Relaxed point defects in CaSr2O3 (Fddd)

Each is one defect in a periodic cell, named by the atoms that it adds and removes. Nearby atoms may have rearranged, and its site needn't be the most stable one. Unless it was free, the lattice is the bulk crystal's, which may come from another functional.

La in place of one Sr atom (Ca12LaO36Sr23, charge +1), loosely relaxed in r2SCAN+rVV10:
72
Lattice="0 -10.0482 0 0 -5.0241 10.6554 -10.6617 -5.0241 0" pbc="T T T"
O -6.177 -11.373 0.83
O -9.812 -11.246 0.821
O -2.698 -11.238 0.828
O -9.731 -6.335 0.827
O -2.612 -6.347 0.822
O -6.266 -6.214 0.817
Sr -9.769 -13.816 0.899
Ca -9.767 -8.792 0.886
Sr -6.215 -8.794 0.881
Ca -2.678 -8.793 0.906
Ca -6.194 -3.769 0.907
Sr -2.666 -3.767 0.878
O -7.904 -13.811 2.647
Sr -4.436 -11.3 2.642
O -0.97 -8.795 2.646
Sr -7.992 -6.274 2.64
Sr -0.882 -6.285 2.644
Sr -7.996 -11.299 2.674
Sr -0.889 -11.304 2.68
O -8.072 -8.787 2.667
O -4.364 -8.788 2.662
Sr -4.441 -6.276 2.677
O -4.512 -3.764 2.665
O -0.806 -3.77 2.662
Sr -9.771 -13.814 4.432
Ca -6.207 -13.815 4.425
Ca -9.774 -8.789 4.391
Sr -6.214 -8.79 4.444
Ca -2.667 -8.791 4.422
Sr -2.66 -3.767 4.444
O -9.809 -16.386 4.492
O -6.262 -11.355 4.492
O -2.62 -11.25 4.498
O -9.724 -11.244 4.496
O -2.705 -6.332 4.486
O -6.175 -6.226 4.489
Sr -7.973 -16.292 6.184
O -4.471 -13.872 6.152
O -7.966 -13.747 6.163
Ca -7.973 -11.321 6.2
Sr -4.442 -11.302 6.204
Ca -0.902 -11.28 6.198
O -0.912 -8.853 6.168
O -8.076 -8.836 6.203
O -4.403 -8.732 6.15
Ca -4.439 -6.277 6.219
Sr -0.908 -6.306 6.179
O -0.803 -3.718 6.204
O -9.84 -16.39 7.983
O -6.141 -16.328 7.987
Sr -9.766 -13.818 8.006
Sr -6.21 -13.813 7.965
Sr -2.694 -13.819 8.007
O -6.302 -11.303 7.991
O -2.575 -11.303 7.984
O -9.702 -11.246 7.978
La -9.772 -8.797 7.951
Sr -6.181 -8.791 8.004
Sr -2.67 -8.794 7.969
O -2.736 -6.282 7.987
O -0.848 -13.765 9.738
O -8.027 -8.831 9.737
Sr -7.975 -16.296 9.788
Ca -4.438 -16.324 9.762
O -4.396 -13.869 9.829
O -8.034 -13.744 9.808
Ca -7.987 -11.308 9.769
Sr -4.437 -11.298 9.775
Ca -0.897 -11.289 9.769
O -0.841 -8.854 9.808
O -4.483 -8.729 9.827
Sr -0.898 -6.297 9.786

La in place of one Sr atom (Ca12LaO36Sr23, charge -1), loosely relaxed in r2SCAN+rVV10:
72
Lattice="0 -10.0482 0 0 -5.0241 10.6554 -10.6617 -5.0241 0" pbc="T T T"
O -6.175 -11.376 0.817
O -9.795 -11.242 0.825
O -2.689 -11.226 0.817
O -9.729 -6.343 0.827
O -2.63 -6.319 0.834
O -6.234 -6.236 0.831
Sr -9.765 -13.816 0.897
Ca -9.767 -8.792 0.861
Sr -6.21 -8.803 0.857
Ca -2.653 -8.78 0.883
Ca -6.211 -3.775 0.887
Sr -2.652 -3.751 0.855
Sr -4.434 -11.306 2.635
O -8.059 -8.788 2.639
Sr -7.983 -6.275 2.644
Sr -0.877 -6.287 2.645
O -0.807 -3.774 2.64
O -7.899 -13.812 2.665
Sr -7.983 -11.299 2.656
Sr -0.882 -11.311 2.657
O -4.352 -8.792 2.65
O -0.967 -8.797 2.66
Sr -4.436 -6.281 2.67
O -4.505 -3.77 2.652
Ca -6.208 -13.822 4.43
Ca -9.764 -8.787 4.384
Sr -6.215 -8.796 4.433
Ca -2.656 -8.774 4.433
Sr -2.648 -3.753 4.441
O -9.794 -16.372 4.472
Sr -9.764 -13.81 4.452
O -6.235 -11.368 4.473
O -9.731 -11.251 4.472
O -2.629 -11.229 4.472
O -2.692 -6.314 4.482
O -6.172 -6.237 4.489
O -4.466 -13.878 6.135
O -7.939 -13.761 6.144
O -8.077 -8.909 6.103
O -0.926 -8.848 6.144
O -4.405 -8.728 6.135
O -0.789 -3.654 6.103
Sr -7.988 -16.349 6.235
Ca -7.969 -11.332 6.198
Sr -4.431 -11.304 6.211
Ca -0.896 -11.28 6.196
Ca -4.429 -6.28 6.216
Sr -0.878 -6.26 6.231
O -9.919 -16.325 7.973
O -6.095 -16.297 7.98
Sr -9.761 -13.815 7.995
Sr -6.199 -13.813 7.967
Sr -2.626 -13.829 7.992
O -9.61 -11.303 7.974
O -6.291 -11.294 7.977
O -2.574 -11.31 7.977
La -9.76 -8.791 7.957
Sr -6.24 -8.775 7.997
Sr -2.668 -8.791 7.965
O -2.765 -6.307 7.98
Sr -7.99 -16.355 9.718
Ca -4.432 -16.326 9.745
Sr -4.43 -11.302 9.749
Sr -0.873 -6.249 9.722
O -4.375 -13.878 9.824
O -8.023 -13.76 9.815
O -0.874 -13.694 9.838
Ca -7.975 -11.321 9.758
Ca -0.892 -11.279 9.76
O -0.839 -8.84 9.811
O -4.488 -8.728 9.826
O -7.978 -8.907 9.851

La in place of one Sr atom (Ca12LaO36Sr23, charge -3, atomic moments summing to 0.9 μB), loosely relaxed in r2SCAN+rVV10:
72
Lattice="0 -10.0482 0 0 -5.0241 10.6554 -10.6617 -5.0241 0" pbc="T T T"
O -6.157 -11.36 0.818
O -9.834 -11.168 0.785
O -2.725 -11.244 0.814
O -9.707 -6.413 0.784
O -2.64 -6.328 0.823
O -6.241 -6.229 0.822
La -9.774 -13.816 0.922
Ca -9.773 -8.792 0.882
Sr -6.244 -8.795 0.887
Ca -2.664 -8.787 0.899
Ca -6.219 -3.769 0.901
Sr -2.64 -3.762 0.887
Sr -8.03 -11.341 2.65
Sr -4.44 -11.306 2.644
Sr -0.848 -11.269 2.647
Sr -8.022 -6.253 2.638
Sr -0.857 -6.308 2.638
O -7.759 -13.825 2.695
O -8.086 -8.798 2.67
O -4.394 -8.794 2.673
O -1.116 -8.783 2.695
Sr -4.441 -6.282 2.672
O -4.482 -3.771 2.671
O -0.792 -3.765 2.673
Sr -9.77 -13.815 4.363
Ca -6.206 -13.816 4.427
Ca -9.771 -8.789 4.429
Sr -6.242 -8.794 4.428
Ca -2.675 -8.788 4.426
Sr -2.641 -3.762 4.427
O -9.817 -16.422 4.542
O -6.249 -11.363 4.508
O -9.726 -11.207 4.543
O -2.63 -11.242 4.51
O -2.715 -6.332 4.521
O -6.164 -6.225 4.523
Sr -8.005 -16.321 6.214
O -4.47 -13.872 6.156
O -7.936 -13.757 6.155
Ca -8.003 -11.31 6.214
Sr -4.442 -11.305 6.209
Ca -0.879 -11.301 6.215
O -0.946 -8.851 6.154
O -8.028 -8.849 6.163
O -4.412 -8.737 6.158
Ca -4.441 -6.281 6.22
Sr -0.878 -6.289 6.216
O -0.855 -3.713 6.163
O -9.865 -16.325 7.981
O -6.125 -16.328 7.986
Sr -9.773 -13.815 7.983
Sr -6.224 -13.823 7.987
Sr -2.66 -13.813 8.006
O -9.684 -11.305 7.982
O -6.291 -11.309 7.98
O -2.598 -11.295 7.981
Sr -9.775 -8.791 8.016
Sr -6.223 -8.793 8.006
Sr -2.658 -8.784 7.987
O -2.766 -6.278 7.983
Sr -8.008 -16.351 9.791
Ca -4.441 -16.328 9.767
O -4.421 -13.877 9.812
O -8.024 -13.76 9.795
O -0.976 -13.736 9.801
Ca -7.999 -11.305 9.772
Sr -4.44 -11.305 9.78
Ca -0.882 -11.307 9.772
O -7.911 -8.878 9.805
O -0.859 -8.849 9.798
O -4.463 -8.732 9.811
Sr -0.873 -6.256 9.789

La in place of one Sr atom (Ca12LaO36Sr23, charge -2, atomic moments summing to 1.4 μB), loosely relaxed in r2SCAN+rVV10:
72
Lattice="0 -10.0482 0 0 -5.0241 10.6554 -10.6617 -5.0241 0" pbc="T T T"
O -6.161 -11.354 0.821
O -9.835 -11.184 0.784
O -2.72 -11.25 0.821
O -9.709 -6.399 0.785
O -2.639 -6.324 0.827
O -6.242 -6.232 0.829
La -9.77 -13.816 0.921
Ca -9.773 -8.792 0.878
Sr -6.238 -8.793 0.885
Ca -2.656 -8.788 0.896
Ca -6.225 -3.767 0.895
Sr -2.643 -3.761 0.886
Sr -4.441 -11.307 2.639
Sr -8.018 -6.257 2.632
Sr -0.862 -6.306 2.632
O -7.761 -13.827 2.695
Sr -8.027 -11.337 2.651
Sr -0.856 -11.273 2.651
O -8.082 -8.796 2.67
O -4.401 -8.795 2.669
O -1.123 -8.782 2.698
Sr -4.442 -6.282 2.675
O -4.481 -3.77 2.669
O -0.8 -3.767 2.671
Sr -9.772 -13.814 4.376
Ca -6.21 -13.814 4.433
Ca -9.772 -8.79 4.434
Sr -6.237 -8.792 4.434
Ca -2.674 -8.789 4.434
Sr -2.645 -3.763 4.434
O -9.816 -16.417 4.536
O -6.252 -11.356 4.494
O -9.729 -11.211 4.536
O -2.63 -11.248 4.496
O -2.711 -6.329 4.508
O -6.171 -6.227 4.509
Sr -7.997 -16.326 6.208
O -4.468 -13.873 6.165
O -7.949 -13.761 6.156
Ca -8 -11.311 6.212
Sr -4.441 -11.307 6.196
Ca -0.882 -11.302 6.212
O -8.026 -8.849 6.167
O -0.933 -8.85 6.156
O -4.416 -8.739 6.168
Ca -4.44 -6.282 6.212
Sr -0.885 -6.287 6.207
O -0.856 -3.714 6.168
O -9.857 -16.328 7.982
O -6.121 -16.326 7.989
Sr -9.771 -13.814 7.998
Sr -6.227 -13.816 7.978
Sr -2.653 -13.814 8.014
O -9.687 -11.302 7.982
O -6.284 -11.303 7.983
O -2.598 -11.3 7.985
Sr -9.772 -8.791 7.995
Sr -6.23 -8.788 8.015
Sr -2.654 -8.786 7.977
O -2.761 -6.278 7.989
Sr -8.004 -16.347 9.795
Ca -4.441 -16.331 9.774
O -4.417 -13.877 9.808
O -8.019 -13.763 9.797
O -0.948 -13.737 9.808
Ca -7.999 -11.307 9.773
Sr -4.442 -11.308 9.79
Ca -0.883 -11.302 9.773
O -7.933 -8.874 9.806
O -0.863 -8.845 9.796
O -4.464 -8.737 9.807
Sr -0.878 -6.263 9.795

La in place of one Sr atom (Ca12LaO36Sr23, atomic moments summing to 0.4 μB), loosely relaxed in r2SCAN+rVV10:
72
Lattice="0 -10.0482 0 0 -5.0241 10.6554 -10.6617 -5.0241 0" pbc="T T T"
O -6.181 -11.374 0.824
O -9.804 -11.246 0.827
O -2.696 -11.234 0.825
O -9.735 -6.341 0.826
O -2.628 -6.333 0.83
O -6.249 -6.228 0.833
Sr -9.77 -13.817 0.906
Ca -9.77 -8.793 0.876
Sr -6.216 -8.8 0.869
Ca -2.665 -8.787 0.896
Ca -6.213 -3.773 0.897
Sr -2.661 -3.762 0.869
Sr -4.44 -11.299 2.643
Sr -7.994 -6.273 2.646
Sr -0.886 -6.278 2.644
O -7.906 -13.81 2.662
Sr -7.992 -11.297 2.668
Sr -0.885 -11.301 2.669
O -8.066 -8.785 2.654
O -4.363 -8.787 2.658
O -0.972 -8.789 2.66
Sr -4.438 -6.275 2.678
O -4.513 -3.764 2.66
O -0.812 -3.766 2.654
Sr -9.77 -13.817 4.449
Ca -6.212 -13.822 4.432
Ca -9.77 -8.793 4.391
Sr -6.221 -8.797 4.445
Ca -2.666 -8.788 4.433
Sr -2.657 -3.765 4.445
O -9.804 -16.382 4.488
O -6.25 -11.366 4.486
O -9.737 -11.253 4.485
O -2.627 -11.244 4.485
O -2.698 -6.328 4.49
O -6.179 -6.235 4.491
O -8.081 -8.883 6.145
O -0.797 -3.67 6.149
Sr -7.985 -16.327 6.214
O -4.469 -13.869 6.153
O -7.953 -13.758 6.161
Ca -7.977 -11.327 6.2
Sr -4.438 -11.297 6.205
Ca -0.901 -11.273 6.2
O -0.925 -8.84 6.161
O -4.409 -8.727 6.153
Ca -4.438 -6.274 6.219
Sr -0.892 -6.272 6.21
O -9.896 -16.345 7.981
O -6.119 -16.307 7.987
Sr -9.768 -13.817 8.002
Sr -6.207 -13.814 7.971
Sr -2.655 -13.831 8.004
O -9.646 -11.286 7.982
O -6.294 -11.297 7.985
O -2.583 -11.314 7.985
La -9.765 -8.792 7.961
Sr -6.224 -8.779 8.005
Sr -2.673 -8.798 7.972
O -2.754 -6.302 7.986
Sr -7.988 -16.335 9.755
Ca -4.439 -16.323 9.756
O -4.386 -13.871 9.824
O -8.033 -13.76 9.811
O -0.867 -13.716 9.805
Ca -7.98 -11.318 9.77
Sr -4.44 -11.298 9.77
Ca -0.897 -11.281 9.77
O -8.005 -8.885 9.814
O -0.844 -8.839 9.809
O -4.491 -8.728 9.826
Sr -0.889 -6.266 9.758

La in place of one Sr atom (Ca12LaO36Sr23, charge +1), relaxed in HSE06:
72
Lattice="0 -10.0482 0 0 -5.0241 10.6554 -10.6617 -5.0241 0" pbc="T T T"
O -6.179 -11.365 0.832
O -9.807 -11.247 0.826
O -2.698 -11.239 0.833
O -9.732 -6.335 0.824
O -2.617 -6.349 0.82
O -6.26 -6.207 0.822
Sr -9.769 -13.815 0.892
Ca -9.77 -8.791 0.889
Sr -6.215 -8.786 0.874
Ca -2.678 -8.794 0.905
Ca -6.199 -3.762 0.905
Sr -2.661 -3.769 0.875
O -7.91 -13.814 2.646
Sr -4.439 -11.302 2.641
O -0.967 -8.79 2.647
Sr -7.994 -6.278 2.633
Sr -0.885 -6.278 2.632
Sr -7.992 -11.302 2.681
Sr -0.884 -11.301 2.68
O -8.068 -8.79 2.668
O -4.368 -8.79 2.662
Sr -4.438 -6.278 2.684
O -4.509 -3.766 2.663
O -0.81 -3.766 2.67
Sr -9.769 -13.815 4.44
Ca -6.206 -13.812 4.424
Ca -9.769 -8.791 4.391
Sr -6.216 -8.788 4.449
Ca -2.671 -8.794 4.424
Sr -2.663 -3.77 4.45
O -9.808 -16.385 4.491
O -6.258 -11.351 4.495
O -2.618 -11.254 4.493
O -9.733 -11.245 4.49
O -2.697 -6.333 4.485
O -6.178 -6.224 4.484
Sr -7.971 -16.293 6.177
O -4.47 -13.87 6.155
O -7.966 -13.751 6.167
Ca -7.976 -11.327 6.195
Sr -4.438 -11.302 6.198
Ca -0.904 -11.275 6.196
O -0.911 -8.851 6.166
O -8.083 -8.837 6.216
O -4.408 -8.733 6.154
Ca -4.439 -6.278 6.214
Sr -0.906 -6.31 6.179
O -0.795 -3.718 6.215
O -9.836 -16.399 7.98
O -6.142 -16.324 7.985
Sr -9.77 -13.815 8.008
Sr -6.21 -13.811 7.966
Sr -2.696 -13.821 8.011
O -6.298 -11.3 7.984
O -2.579 -11.306 7.985
O -9.704 -11.231 7.981
La -9.771 -8.791 7.951
Sr -6.18 -8.785 8.012
Sr -2.667 -8.795 7.966
O -2.736 -6.282 7.985
O -0.84 -13.766 9.726
O -8.038 -8.838 9.725
Sr -7.975 -16.304 9.791
Ca -4.438 -16.326 9.763
O -4.395 -13.871 9.828
O -8.037 -13.752 9.806
Ca -7.979 -11.317 9.772
Sr -4.44 -11.302 9.776
Ca -0.897 -11.287 9.772
O -0.841 -8.852 9.805
O -4.481 -8.733 9.828
Sr -0.903 -6.3 9.79

La in place of one Sr atom (Ca12LaO36Sr23, atomic moments summing to 0.4 μB), relaxed in HSE06:
72
Lattice="0 -10.0482 0 0 -5.0241 10.6554 -10.6617 -5.0241 0" pbc="T T T"
O -6.184 -11.375 0.822
O -9.803 -11.242 0.83
O -2.696 -11.232 0.823
O -9.736 -6.341 0.826
O -2.631 -6.33 0.831
O -6.248 -6.228 0.833
Sr -9.771 -13.816 0.903
Ca -9.772 -8.791 0.876
Sr -6.216 -8.799 0.866
Ca -2.662 -8.786 0.893
Ca -6.215 -3.773 0.894
Sr -2.661 -3.76 0.865
Sr -4.441 -11.3 2.636
Sr -7.993 -6.276 2.64
Sr -0.888 -6.276 2.64
O -7.907 -13.813 2.663
Sr -7.992 -11.3 2.673
Sr -0.885 -11.3 2.671
O -8.068 -8.789 2.654
O -4.367 -8.788 2.661
O -0.971 -8.787 2.664
Sr -4.438 -6.276 2.683
O -4.513 -3.764 2.659
O -0.81 -3.764 2.654
Ca -6.212 -13.822 4.43
Ca -9.77 -8.791 4.394
Sr -6.221 -8.797 4.446
Ca -2.667 -8.785 4.431
Sr -2.659 -3.762 4.445
O -9.802 -16.376 4.482
Sr -9.77 -13.815 4.453
O -6.25 -11.368 4.486
O -9.741 -11.253 4.481
O -2.627 -11.24 4.482
O -2.695 -6.325 4.494
O -6.184 -6.236 4.493
O -8.091 -8.893 6.146
O -0.789 -3.658 6.139
Sr -7.989 -16.329 6.212
O -4.465 -13.873 6.151
O -7.953 -13.763 6.159
Ca -7.979 -11.329 6.199
Sr -4.437 -11.302 6.203
Ca -0.902 -11.275 6.199
O -0.924 -8.84 6.16
O -4.416 -8.731 6.151
Ca -4.44 -6.278 6.217
Sr -0.89 -6.272 6.216
O -9.907 -16.356 7.981
O -6.122 -16.308 7.985
Sr -9.77 -13.815 8.006
Sr -6.205 -13.814 7.967
Sr -2.65 -13.827 8.009
O -9.628 -11.278 7.983
O -6.289 -11.296 7.981
O -2.588 -11.311 7.984
La -9.775 -8.793 7.953
Sr -6.226 -8.782 8.011
Sr -2.674 -8.794 7.965
O -2.764 -6.302 7.985
Sr -7.991 -16.339 9.756
Ca -4.44 -16.326 9.753
O -4.385 -13.874 9.824
O -8.032 -13.767 9.811
O -0.869 -13.707 9.82
Ca -7.978 -11.321 9.769
Sr -4.44 -11.302 9.767
Ca -0.898 -11.284 9.771
O -8.012 -8.894 9.814
O -0.846 -8.839 9.81
O -4.493 -8.731 9.825
Sr -0.89 -6.265 9.754

La in place of one Sr atom (Ca12LaO36Sr23, charge -1), relaxed in HSE06:
72
Lattice="0 -10.0482 0 0 -5.0241 10.6554 -10.6617 -5.0241 0" pbc="T T T"
O -6.178 -11.377 0.814
O -9.792 -11.24 0.824
O -2.686 -11.225 0.814
O -9.73 -6.341 0.826
O -2.631 -6.317 0.832
O -6.232 -6.238 0.831
Sr -2.652 -3.75 0.849
Sr -9.763 -13.814 0.897
Ca -9.764 -8.79 0.859
Sr -6.212 -8.805 0.852
Ca -2.653 -8.78 0.883
Ca -6.212 -3.775 0.883
Sr -4.433 -11.305 2.629
O -8.059 -8.791 2.64
Sr -7.983 -6.278 2.64
Sr -0.878 -6.283 2.639
O -0.805 -3.77 2.638
O -7.899 -13.816 2.666
Sr -7.985 -11.302 2.66
Sr -0.878 -11.306 2.66
O -4.357 -8.792 2.653
O -0.966 -8.792 2.664
Sr -4.435 -6.28 2.675
O -4.503 -3.769 2.652
Ca -6.209 -13.825 4.431
Ca -9.764 -8.788 4.39
Sr -6.219 -8.797 4.441
Ca -2.655 -8.775 4.434
Sr -2.646 -3.756 4.443
O -9.79 -16.371 4.47
Sr -9.763 -13.812 4.457
O -6.235 -11.37 4.473
O -9.736 -11.255 4.472
O -2.628 -11.231 4.471
O -2.688 -6.314 4.486
O -6.177 -6.24 4.491
O -4.459 -13.877 6.134
O -7.94 -13.763 6.143
O -8.083 -8.919 6.1
O -0.924 -8.844 6.144
O -4.408 -8.73 6.134
O -0.784 -3.64 6.1
Sr -7.994 -16.355 6.242
Ca -7.971 -11.331 6.2
Sr -4.431 -11.304 6.21
Ca -0.893 -11.277 6.199
Ca -4.431 -6.28 6.215
Sr -0.874 -6.25 6.241
O -9.93 -16.326 7.974
O -6.093 -16.292 7.979
Sr -9.762 -13.814 7.998
Sr -6.196 -13.814 7.959
Sr -2.614 -13.828 8.002
O -9.598 -11.301 7.974
O -6.283 -11.293 7.977
O -2.58 -11.31 7.977
La -9.762 -8.79 7.953
Sr -6.252 -8.775 8.003
Sr -2.669 -8.79 7.958
O -2.771 -6.311 7.979
Sr -7.993 -16.362 9.712
Ca -4.432 -16.327 9.741
Sr -4.431 -11.303 9.75
Sr -0.87 -6.245 9.714
O -4.375 -13.878 9.824
O -8.022 -13.763 9.812
Ca -7.975 -11.321 9.756
Ca -0.89 -11.283 9.758
O -0.84 -8.841 9.811
O -4.488 -8.729 9.823
O -0.872 -13.687 9.853
O -7.984 -8.916 9.86
